Relaxed structures: Fm-3m Al(100) on P-31c Ti3O(0001)

15 cells of Al(100) on 5 of Ti3O(0001), with [01-2] along [1-100]; the film is strained by −0.2% and −3.9% in the plane and +2.5% along its normal. The learned potential PET-MAD placed the film on the substrate, for up to three pairs of terminations. DFT then relaxed up to 6 Å on each side of the interface, with the rest of the substrate held and the rest of the film rigid, and the same atoms of each slab alone.

The interface (Al90O30Ti90), relaxed in r2SCAN+rVV10:
210
Lattice="0 8.8802 0 -12.8174 -4.4401 0 0 0 38.4" pbc="T T F"
O -10.26 -2.96 6.649
O -7.697 1.48 6.649
O -2.57 1.48 6.649
O -5.133 5.92 6.649
O -0.006 5.92 6.649
O -10.258 -0.001 6.65
O -5.132 -0.001 6.65
O -0.005 -0.001 6.65
O -7.695 4.439 6.65
O -2.568 4.439 6.65
Ti -11.929 -3.024 7.597
Ti -9.476 -1.478 7.595
Ti -4.348 -1.478 7.595
Ti -11.932 0.066 7.596
Ti -6.805 0.066 7.596
Ti -1.678 0.066 7.596
Ti -9.366 1.416 7.597
Ti -4.239 1.416 7.597
Ti -12.039 2.962 7.595
Ti -6.912 2.962 7.595
Ti -1.785 2.962 7.595
Ti -9.368 4.506 7.596
Ti -4.242 4.506 7.596
Ti -6.802 5.856 7.597
Ti -1.675 5.856 7.597
Ti -11.121 -1.464 9.858
Ti -5.994 -1.464 9.858
Ti -8.556 -0.024 9.858
Ti -3.429 -0.024 9.858
Ti -11.085 1.481 9.861
Ti -5.958 1.481 9.861
Ti -0.831 1.481 9.861
Ti -8.558 2.976 9.858
Ti -3.43 2.976 9.858
Ti -11.119 4.416 9.858
Ti -5.992 4.416 9.858
Ti -0.865 4.416 9.858
Ti -8.521 5.921 9.861
Ti -3.395 5.921 9.861
Ti -0.867 7.416 9.858
O -7.69 -1.481 11.097
O -10.255 -0.001 11.09
O -5.128 -0.001 11.09
O -0.002 -0.001 11.09
O -10.254 2.959 11.097
O -5.127 2.959 11.097
O 0 2.959 11.097
O -7.692 4.439 11.09
O -2.565 4.439 11.09
O -2.563 7.399 11.097
Ti -11.991 -2.958 12.35
Ti -9.383 -1.457 12.35
Ti -4.256 -1.457 12.35
Ti -11.951 -0.025 12.35
Ti -6.824 -0.025 12.35
Ti -1.697 -0.025 12.35
Ti -9.427 1.482 12.35
Ti -4.3 1.482 12.35
Ti -11.947 2.983 12.35
Ti -6.82 2.983 12.35
Ti -1.693 2.983 12.35
Ti -9.387 4.415 12.35
Ti -4.261 4.415 12.35
Ti -6.864 5.922 12.35
Ti -1.737 5.923 12.35
Ti -8.595 5.868 14.544
Ti -11.102 -1.513 14.57
Ti -5.963 -1.444 14.565
Ti -8.552 0.014 14.575
Ti -3.435 0.055 14.559
Ti -11.143 1.43 14.577
Ti -0.864 1.442 14.572
Ti -6 1.487 14.564
Ti -8.523 2.954 14.559
Ti -3.382 2.981 14.566
Ti -11.142 4.419 14.58
Ti -6.004 4.49 14.559
Ti -0.881 4.473 14.575
Ti -3.439 5.913 14.578
Ti -0.847 7.377 14.587
O -10.269 -3.027 15.812
O -10.258 -0.041 15.802
O -5.116 0.06 15.809
O -7.686 1.511 15.803
O -2.536 1.49 15.809
O -2.581 4.444 15.829
O -7.727 4.465 15.8
O -0.031 5.883 15.848
O -5.152 5.95 15.802
O -0.025 8.823 15.849
Ti -9.411 -1.545 17.003
Ti -4.316 -1.447 17.027
Ti -9.393 1.427 17.024
Ti -4.207 1.548 17.049
Ti -6.895 5.993 17.003
Ti -11.936 -3.098 17.095
Ti -11.94 -0.05 17.067
Ti -1.74 -0.012 17.085
Ti -6.76 0.186 17.106
Ti -12.06 2.854 17.148
Ti -1.693 2.974 17.051
Ti -6.886 3.055 17.052
Ti -9.423 4.37 17.102
Ti -4.301 4.486 17.074
Ti -1.732 5.829 17.146
Ti -11.052 -1.658 19.225
Ti -6.078 -1.367 19.18
Ti -8.525 -0.207 19.179
Ti -0.905 1.485 19.229
Ti -6.051 4.685 19.229
Ti -3.622 0.127 19.25
Ti -5.76 1.896 19.26
Ti -8.425 2.635 19.309
Ti -3.227 3.255 19.326
Ti -8.687 5.608 19.28
Ti -10.916 1.308 19.369
Ti -11.223 4.238 19.382
Ti -0.645 4.498 19.372
Ti -3.577 6.159 19.381
Ti -1.021 7.441 19.392
Al -7.839 -2.022 21.444
Al -6.583 0.584 21.376
Al -10.463 -3.054 21.55
Al -3.946 1.71 21.515
Al -12.374 2.093 21.547
Al -1.386 2.831 21.55
Al -9.87 3.157 21.547
Al -7.219 3.744 21.511
Al -4.569 4.381 21.503
Al -2.065 5.455 21.535
Al -2.695 -0.787 21.588
Al -11.691 -0.525 21.578
Al -0.196 0.29 21.578
Al -9.231 0.512 21.594
Al -5.156 7.074 21.576
Al -8.11 2.037 23.538
Al -5.541 2.759 23.547
Al -6.304 5.519 23.518
Al -12.339 -2.384 23.595
Al -9.78 -1.431 23.589
Al -4.637 0.119 23.581
Al -2.075 1.082 23.591
Al -10.724 1.21 23.617
Al -2.979 3.679 23.589
Al -11.451 3.877 23.609
Al -0.447 4.671 23.607
Al -8.879 4.794 23.553
Al -3.7 6.346 23.613
Al -1.16 7.333 23.62
Al -7.211 -0.65 23.666
Al -10.631 -3.299 25.61
Al -8.069 -2.439 25.613
Al -5.505 -1.58 25.612
Al -11.484 -0.65 25.613
Al -2.945 -0.668 25.614
Al -0.382 0.239 25.623
Al -8.924 0.259 25.618
Al -6.358 1.117 25.617
Al -12.337 2.022 25.643
Al -3.797 1.981 25.611
Al -9.756 2.926 25.602
Al -1.233 2.885 25.617
Al -7.209 3.778 25.598
Al -4.663 4.634 25.598
Al -2.084 5.538 25.639
Al -12.339 -2.436 27.601
Al -9.775 -1.548 27.601
Al -7.212 -0.66 27.601
Al -4.649 0.228 27.601
Al -10.63 1.116 27.601
Al -2.085 1.116 27.601
Al -8.067 2.004 27.601
Al -5.503 2.892 27.601
Al -11.484 3.78 27.601
Al -2.94 3.78 27.601
Al -8.921 4.668 27.601
Al -0.376 4.668 27.601
Al -6.358 5.556 27.601
Al -3.794 6.444 27.601
Al -1.23 7.332 27.601
Al -10.629 -3.322 29.652
Al -8.066 -2.434 29.652
Al -5.502 -1.546 29.652
Al -11.484 -0.658 29.652
Al -2.939 -0.658 29.652
Al -8.92 0.23 29.652
Al -0.375 0.23 29.652
Al -6.357 1.118 29.652
Al -12.338 2.006 29.652
Al -3.793 2.006 29.652
Al -9.775 2.894 29.652
Al -1.23 2.894 29.652
Al -7.211 3.782 29.652
Al -4.648 4.67 29.652
Al -2.084 5.558 29.652
Al -12.338 -2.436 31.713
Al -9.775 -1.548 31.713
Al -7.211 -0.66 31.713
Al -4.648 0.228 31.713
Al -10.629 1.116 31.713
Al -2.084 1.116 31.713
Al -8.066 2.004 31.713
Al -5.502 2.892 31.713
Al -11.484 3.78 31.713
Al -2.939 3.78 31.713
Al -8.92 4.668 31.713
Al -0.375 4.668 31.713
Al -6.357 5.556 31.713
Al -3.793 6.444 31.713
Al -1.23 7.332 31.713

The strained slab of Fm-3m Al(100) alone (Al90), relaxed in r2SCAN+rVV10:
90
Lattice="0 8.8802 0 -12.8174 -4.4401 0 0 0 24" pbc="T T F"
Al -10.652 -3.336 6.978
Al -8.089 -2.448 6.978
Al -5.526 -1.56 6.978
Al -11.507 -0.672 6.978
Al -2.962 -0.672 6.978
Al -8.944 0.216 6.978
Al -0.399 0.216 6.978
Al -6.38 1.104 6.978
Al -12.361 1.992 6.978
Al -3.817 1.992 6.978
Al -9.798 2.88 6.978
Al -1.253 2.88 6.978
Al -7.235 3.768 6.978
Al -4.671 4.656 6.978
Al -2.107 5.544 6.978
Al -12.361 -2.448 9.013
Al -9.798 -1.56 9.013
Al -7.234 -0.672 9.013
Al -4.671 0.216 9.013
Al -10.652 1.104 9.013
Al -2.107 1.104 9.013
Al -8.089 1.992 9.013
Al -5.525 2.88 9.013
Al -11.507 3.768 9.013
Al -2.962 3.768 9.013
Al -8.943 4.656 9.013
Al -0.398 4.656 9.013
Al -6.38 5.544 9.013
Al -3.816 6.432 9.013
Al -1.253 7.32 9.013
Al -10.652 -3.336 11.044
Al -8.089 -2.448 11.044
Al -5.525 -1.56 11.044
Al -11.507 -0.672 11.044
Al -2.962 -0.672 11.044
Al -8.943 0.216 11.044
Al -0.398 0.216 11.044
Al -6.38 1.104 11.044
Al -12.361 1.992 11.044
Al -3.816 1.992 11.044
Al -9.798 2.88 11.044
Al -1.253 2.88 11.044
Al -7.234 3.768 11.044
Al -4.671 4.656 11.044
Al -2.107 5.544 11.044
Al -12.361 -2.448 13.022
Al -9.798 -1.56 13.022
Al -7.234 -0.672 13.022
Al -4.671 0.216 13.022
Al -10.652 1.104 13.022
Al -2.107 1.104 13.022
Al -8.089 1.992 13.022
Al -5.525 2.88 13.022
Al -11.507 3.768 13.022
Al -2.962 3.768 13.022
Al -8.943 4.656 13.022
Al -0.398 4.656 13.022
Al -6.38 5.544 13.022
Al -3.816 6.432 13.022
Al -1.253 7.32 13.022
Al -10.651 -3.334 15.072
Al -8.088 -2.446 15.072
Al -5.524 -1.558 15.072
Al -11.506 -0.67 15.072
Al -2.961 -0.67 15.072
Al -8.942 0.218 15.072
Al -0.397 0.218 15.072
Al -6.379 1.106 15.072
Al -12.36 1.994 15.072
Al -3.815 1.994 15.072
Al -9.797 2.882 15.072
Al -1.252 2.882 15.072
Al -7.233 3.77 15.072
Al -4.67 4.658 15.072
Al -2.106 5.546 15.072
Al -12.361 -2.448 17.134
Al -9.797 -1.56 17.134
Al -7.234 -0.672 17.134
Al -4.67 0.216 17.134
Al -10.652 1.104 17.134
Al -2.107 1.104 17.134
Al -8.088 1.992 17.134
Al -5.525 2.88 17.134
Al -11.506 3.768 17.134
Al -2.961 3.768 17.134
Al -8.943 4.656 17.134
Al -0.398 4.656 17.134
Al -6.379 5.544 17.134
Al -3.816 6.432 17.134
Al -1.252 7.32 17.134

The interface (Al90O30Ti90), relaxed in r2SCAN+rVV10:
210
Lattice="0 8.8802 0 -12.8174 -4.4401 0 0 0 40.32" pbc="T T F"
O -10.258 0.002 7.434
O -5.131 0.002 7.434
O -0.004 0.002 7.434
O -7.695 4.442 7.434
O -2.568 4.442 7.434
Ti -11.994 -3.014 8.442
Ti -9.437 -1.425 8.439
Ti -4.31 -1.425 8.439
Ti -11.904 0 8.436
Ti -6.778 0 8.436
Ti -1.651 0 8.436
Ti -9.431 1.426 8.442
Ti -4.304 1.426 8.442
Ti -12.001 3.015 8.439
Ti -6.874 3.015 8.439
Ti -1.747 3.015 8.439
Ti -9.341 4.44 8.436
Ti -4.214 4.44 8.436
Ti -6.867 5.866 8.442
Ti -1.741 5.866 8.442
Ti -11.12 -1.463 10.645
Ti -5.992 -1.463 10.645
Ti -8.559 -0.026 10.648
Ti -3.432 -0.026 10.648
Ti -11.086 1.477 10.647
Ti -5.959 1.477 10.647
Ti -0.832 1.477 10.647
Ti -8.556 2.977 10.645
Ti -3.429 2.977 10.645
Ti -11.123 4.414 10.648
Ti -5.996 4.414 10.648
Ti -0.869 4.414 10.648
Ti -8.522 5.917 10.647
Ti -3.395 5.917 10.647
Ti -0.866 7.417 10.645
O -7.69 -1.482 11.887
O -10.257 -0.001 11.878
O -5.13 -0.001 11.878
O -0.003 -0.001 11.878
O -10.253 2.958 11.887
O -5.127 2.958 11.887
O 0 2.958 11.887
O -7.693 4.439 11.878
O -2.566 4.439 11.878
O -2.563 7.399 11.887
Ti -11.991 -2.958 13.139
Ti -9.383 -1.457 13.139
Ti -4.256 -1.457 13.139
Ti -11.951 -0.025 13.139
Ti -6.824 -0.025 13.139
Ti -1.697 -0.025 13.139
Ti -9.427 1.482 13.139
Ti -4.3 1.482 13.139
Ti -11.947 2.983 13.139
Ti -6.82 2.983 13.139
Ti -1.693 2.983 13.139
Ti -9.387 4.415 13.139
Ti -4.261 4.415 13.139
Ti -6.864 5.922 13.139
Ti -1.737 5.923 13.139
Ti -11.081 -1.482 15.357
Ti -5.954 -1.482 15.357
Ti -8.557 0.025 15.357
Ti -3.43 0.025 15.357
Ti -11.124 1.457 15.357
Ti -5.997 1.457 15.357
Ti -0.871 1.457 15.357
Ti -8.517 2.958 15.357
Ti -3.39 2.958 15.357
Ti -11.12 4.465 15.357
Ti -5.993 4.465 15.357
Ti -0.866 4.465 15.357
Ti -8.561 5.897 15.357
Ti -3.434 5.897 15.357
Ti -0.827 7.398 15.357
O -10.259 -2.96 16.604
O -10.255 -0.017 16.603
O -5.127 0.01 16.613
O -12.809 1.472 16.6
O -7.679 1.484 16.602
O -2.567 1.481 16.611
O -2.568 4.438 16.61
O -7.681 4.451 16.599
O -5.124 5.93 16.607
O -0.002 8.875 16.605
Ti -9.387 1.433 17.831
Ti -11.963 2.949 17.845
Ti -6.835 2.989 17.843
Ti -9.368 4.475 17.844
Ti -11.956 -3.002 17.87
Ti -9.435 -1.495 17.871
Ti -4.295 -1.462 17.861
Ti -11.958 -0.008 17.856
Ti -1.704 0.003 17.855
Ti -6.81 0.056 17.892
Ti -4.253 1.459 17.884
Ti -1.755 2.953 17.884
Ti -4.267 4.478 17.87
Ti -6.827 5.939 17.857
Ti -1.67 5.884 17.855
Ti -11.111 1.429 20.036
Ti -8.559 2.878 19.956
Ti -3.346 5.959 20.016
Ti -8.516 -2.947 20.106
Ti -11.136 -1.521 20.086
Ti -5.964 -1.424 20.101
Ti -8.525 -0.058 20.066
Ti -3.4 0.022 20.114
Ti -0.863 1.461 20.055
Ti -5.988 1.589 20.099
Ti -3.491 3.006 20.117
Ti -11.019 4.396 20.059
Ti -0.862 4.392 20.077
Ti -6.001 4.529 20.071
Ti -0.821 7.408 20.057
O -10.22 2.864 21.027
O -0.035 2.912 21.091
O -2.52 7.413 21.077
O -7.645 -1.449 21.165
O -5.204 3.109 21.183
Al -7.731 1.413 22.414
Al -8.213 4.122 22.396
Al -10.162 -2.947 22.479
Al -10.165 -0.195 22.523
Al -5.069 0.329 22.509
Al -12.489 4.506 22.451
Al -2.639 4.504 22.515
Al -0.17 5.81 22.474
Al -4.583 6.439 22.488
Al -2.597 1.721 22.558
Al -7.176 -2.379 22.651
Al -10.594 2.475 22.742
Al -2.047 7.965 22.721
Al -12.682 -1.485 22.869
Al -5.592 3.669 22.867
Al -8.586 -1.511 24.708
Al -5.946 -0.877 24.711
Al -3.411 0.128 24.738
Al -11.772 0.319 24.737
Al -0.84 1.088 24.698
Al -9.197 1.21 24.726
Al -4.011 2.799 24.748
Al -12.661 2.944 24.696
Al -10.067 4.004 24.715
Al -2.436 6.324 24.701
Al -6.574 1.916 24.757
Al -1.506 3.771 24.827
Al -11.099 -2.39 24.885
Al -7.501 4.685 24.891
Al -4.96 5.422 24.895
Al -10.134 -0.632 26.823
Al -7.553 0.196 26.769
Al -4.993 1.083 26.81
Al -10.963 2.033 26.77
Al -2.418 1.965 26.818
Al -8.401 2.894 26.796
Al -5.834 3.726 26.844
Al -3.271 4.633 26.845
Al -11.835 4.672 26.806
Al -9.259 5.581 26.839
Al -0.712 5.56 26.803
Al -4.136 7.301 26.799
Al -1.578 8.196 26.759
Al -12.698 -1.546 26.858
Al -6.702 6.434 26.851
Al -10.972 -2.447 28.825
Al -8.409 -1.559 28.825
Al -5.845 -0.671 28.825
Al -11.827 0.217 28.825
Al -3.282 0.217 28.825
Al -9.263 1.105 28.825
Al -0.719 1.105 28.825
Al -6.7 1.993 28.825
Al -12.681 2.881 28.825
Al -4.136 2.881 28.825
Al -10.118 3.769 28.825
Al -1.573 3.769 28.825
Al -7.554 4.657 28.825
Al -4.991 5.545 28.825
Al -2.428 6.433 28.825
Al -12.681 -1.557 30.875
Al -10.117 -0.669 30.875
Al -7.554 0.219 30.875
Al -4.99 1.107 30.875
Al -10.972 1.995 30.875
Al -2.427 1.995 30.875
Al -8.408 2.883 30.875
Al -5.845 3.771 30.875
Al -11.826 4.659 30.875
Al -3.281 4.659 30.875
Al -9.263 5.547 30.875
Al -0.718 5.547 30.875
Al -6.699 6.435 30.875
Al -4.136 7.323 30.875
Al -1.572 8.211 30.875
Al -10.972 -2.447 32.937
Al -8.408 -1.559 32.937
Al -5.845 -0.672 32.937
Al -11.826 0.217 32.937
Al -3.281 0.217 32.937
Al -9.263 1.104 32.937
Al -0.718 1.105 32.937
Al -6.699 1.993 32.937
Al -12.681 2.881 32.937
Al -4.136 2.881 32.937
Al -10.117 3.769 32.937
Al -1.572 3.769 32.937
Al -7.554 4.657 32.937
Al -4.99 5.545 32.937
Al -2.427 6.433 32.937
